Relaxed structures: RaMgPH

In RaMgPH, a fraction x of the P atoms was replaced by Sb. Every composition used one cell of 16 atoms with 4 of these sites, and the atoms and the lattice relaxed.

RaMgPH (P3m1), relaxed in HSE06 (VASP):
{"group": "P3m1", "cell": {"a": 4.457, "c": 5.249}, "sites": [["H", "1c", "2/3", "1/3", 0.8967], ["Mg", "1c", "2/3", "1/3", 0.5327], ["P", "1a", 0, 0, 0.4566], ["Ra", "1b", "1/3", "2/3", 0.0037]]}

RaMgPH (P3m1), relaxed in SOGGA (VASP):
{"group": "P3m1", "cell": {"a": 4.456, "c": 4.99}, "sites": [["H", "1b", "1/3", "2/3", 0.913], ["Mg", "1b", "1/3", "2/3", 0.5215], ["P", "1c", "2/3", "1/3", 0.4617], ["Ra", "1a", 0, 0, 0.9937]]}

Ra4Mg4SbP3H4 (P3m1), relaxed in PBEsol (VASP):
{"group": "P3m1", "cell": {"a": 9.062, "c": 5.159}, "sites": [["H", "1b", "1/3", "2/3", 0.1017], ["H", "3d", 0.3389, 0.1695, 0.0926], ["Mg", "1b", "1/3", "2/3", 0.4756], ["Mg", "3d", 0.3535, 0.1768, 0.4668], ["P", "3d", 0.0014, 0.5007, 0.5452], ["Ra", "1c", "2/3", "1/3", 0.9886], ["Ra", "3d", 0.1681, 0.3361, 0.0086], ["Sb", "1a", 0, 0, 0.5356]]}

Ra4Mg4SbP3H4 (P3m1), relaxed in r2SCAN (VASP):
{"group": "P3m1", "cell": {"a": 9.089, "c": 5.369}, "sites": [["H", "1c", "2/3", "1/3", 0.8851], ["H", "3d", 0.1628, 0.3257, 0.8949], ["Mg", "1c", "2/3", "1/3", 0.5309], ["Mg", "3d", 0.1561, 0.3122, 0.5408], ["P", "3d", 0.3345, 0.1673, 0.4533], ["Ra", "1a", 0, 0, 0.0218], ["Ra", "3d", 0.501, 0.0021, 0.9967], ["Sb", "1b", "1/3", "2/3", 0.4645]]}

Ra4Mg4SbP3H4 (P3m1), relaxed in SOGGA (VASP):
{"group": "P3m1", "cell": {"a": 9.067, "c": 5.063}, "sites": [["H", "1c", "2/3", "1/3", 0.0955], ["H", "3d", 0.1643, 0.3286, 0.0867], ["Mg", "1c", "2/3", "1/3", 0.4796], ["Mg", "3d", 0.1568, 0.3137, 0.4714], ["P", "3d", 0.3348, 0.1674, 0.5427], ["Ra", "1a", 0, 0, 0.9937], ["Ra", "3d", 0.5016, 0.0032, 0.0114], ["Sb", "1b", "1/3", "2/3", 0.5356]]}

Ra2Mg2SbPH2 (Pm), relaxed in HSE06 (VASP):
{"group": "Pm", "cell": {"a": 5.378, "b": 4.616, "c": 8.016, "beta": 90.18}, "sites": [["H", "1a", 0.1089, 0, 0.6757], ["H", "1b", 0.0996, 0.5, 0.1571], ["Mg", "1a", 0.4638, 0, 0.6886], ["Mg", "1b", 0.4545, 0.5, 0.1433], ["P", "1b", 0.5536, 0.5, 0.831], ["Ra", "1a", 0.9873, 0, 0.9992], ["Ra", "1b", 0.0136, 0.5, 0.5022], ["Sb", "1a", 0.539, 0, 0.3362]]}

Ra2Mg2SbPH2 (Pm), relaxed in PBEsol (VASP):
{"group": "Pm", "cell": {"a": 5.211, "b": 4.609, "c": 7.997, "beta": 90.16}, "sites": [["H", "1a", 0.0993, 0, 0.6738], ["H", "1b", 0.0906, 0.5, 0.1592], ["Mg", "1a", 0.469, 0, 0.6875], ["Mg", "1b", 0.4604, 0.5, 0.1442], ["P", "1b", 0.5512, 0.5, 0.8307], ["Ra", "1a", 0.9947, 0, 0.9987], ["Ra", "1b", 0.0163, 0.5, 0.5031], ["Sb", "1a", 0.5389, 0, 0.336]]}

Ra2Mg2SbPH2 (Pm), relaxed in r2SCAN (VASP):
{"group": "Pm", "cell": {"a": 5.421, "b": 4.625, "c": 8.03, "beta": 90.18}, "sites": [["H", "1a", 0.1118, 0, 0.6758], ["H", "1b", 0.1027, 0.5, 0.1569], ["Mg", "1a", 0.4625, 0, 0.6886], ["Mg", "1b", 0.4533, 0.5, 0.1434], ["P", "1b", 0.5519, 0.5, 0.8311], ["Ra", "1a", 0.9866, 0, 0.9991], ["Ra", "1b", 0.0128, 0.5, 0.5023], ["Sb", "1a", 0.5387, 0, 0.3361]]}

Ra2Mg2SbPH2 (Pm), relaxed in SOGGA (VASP):
{"group": "Pm", "cell": {"a": 5.115, "b": 4.613, "c": 7.998, "beta": 90.14}, "sites": [["H", "1a", 0.0935, 0, 0.6728], ["H", "1b", 0.0851, 0.5, 0.1606], ["Mg", "1a", 0.4728, 0, 0.6869], ["Mg", "1b", 0.4648, 0.5, 0.1448], ["P", "1b", 0.5482, 0.5, 0.8305], ["Ra", "1a", 0.9993, 0, 0.9983], ["Ra", "1b", 0.0178, 0.5, 0.5036], ["Sb", "1a", 0.5388, 0, 0.3358]]}

Ra4Mg4Sb3PH4 (P3m1), relaxed in PBEsol (VASP):
{"group": "P3m1", "cell": {"a": 9.402, "c": 5.238}, "sites": [["H", "1c", "2/3", "1/3", 0.9136], ["H", "3d", 0.1712, 0.3423, 0.9041], ["Mg", "1c", "2/3", "1/3", 0.5455], ["Mg", "3d", 0.1782, 0.3564, 0.5369], ["P", "1b", "1/3", "2/3", 0.4414], ["Ra", "1a", 0, 0, 0.9755], ["Ra", "3d", 0.0012, 0.5006, 0.9969], ["Sb", "3d", 0.3295, 0.1647, 0.4565]]}

Ra4Mg4Sb3PH4 (P3m1), relaxed in r2SCAN (VASP):
{"group": "P3m1", "cell": {"a": 9.442, "c": 5.452}, "sites": [["H", "1c", "2/3", "1/3", 0.9019], ["H", "3d", 0.1725, 0.345, 0.8913], ["Mg", "1c", "2/3", "1/3", 0.5531], ["Mg", "3d", 0.1787, 0.3575, 0.5431], ["P", "1b", "1/3", "2/3", 0.4408], ["Ra", "1a", 0, 0, 0.9775], ["Ra", "3d", 0.0007, 0.5003, 0.0035], ["Sb", "3d", 0.3297, 0.1648, 0.4574]]}

Ra4Mg4Sb3PH4 (P3m1), relaxed in SOGGA (VASP):
{"group": "P3m1", "cell": {"a": 9.407, "c": 5.141}, "sites": [["H", "1c", "2/3", "1/3", 0.0811], ["H", "3d", 0.1705, 0.3409, 0.09], ["Mg", "1c", "2/3", "1/3", 0.4594], ["Mg", "3d", 0.1778, 0.3556, 0.4674], ["P", "1b", "1/3", "2/3", 0.5548], ["Ra", "1a", 0, 0, 0.0251], ["Ra", "3d", 0.0017, 0.5009, 0.0066], ["Sb", "3d", 0.3296, 0.1648, 0.5428]]}

RaMgSbH (P3m1), relaxed in HSE06 (VASP):
{"group": "P3m1", "cell": {"a": 4.805, "c": 5.415}, "sites": [["H", "1c", "2/3", "1/3", 0.9], ["Mg", "1c", "2/3", "1/3", 0.548], ["Ra", "1b", "1/3", "2/3", 0.9911], ["Sb", "1a", 0, 0, 0.4508]]}

RaMgSbH (P3m1), relaxed in SOGGA (VASP):
{"group": "P3m1", "cell": {"a": 4.796, "c": 5.138}, "sites": [["H", "1c", "2/3", "1/3", 0.9156], ["Mg", "1c", "2/3", "1/3", 0.5378], ["Ra", "1b", "1/3", "2/3", 0.9847], ["Sb", "1a", 0, 0, 0.4516]]}
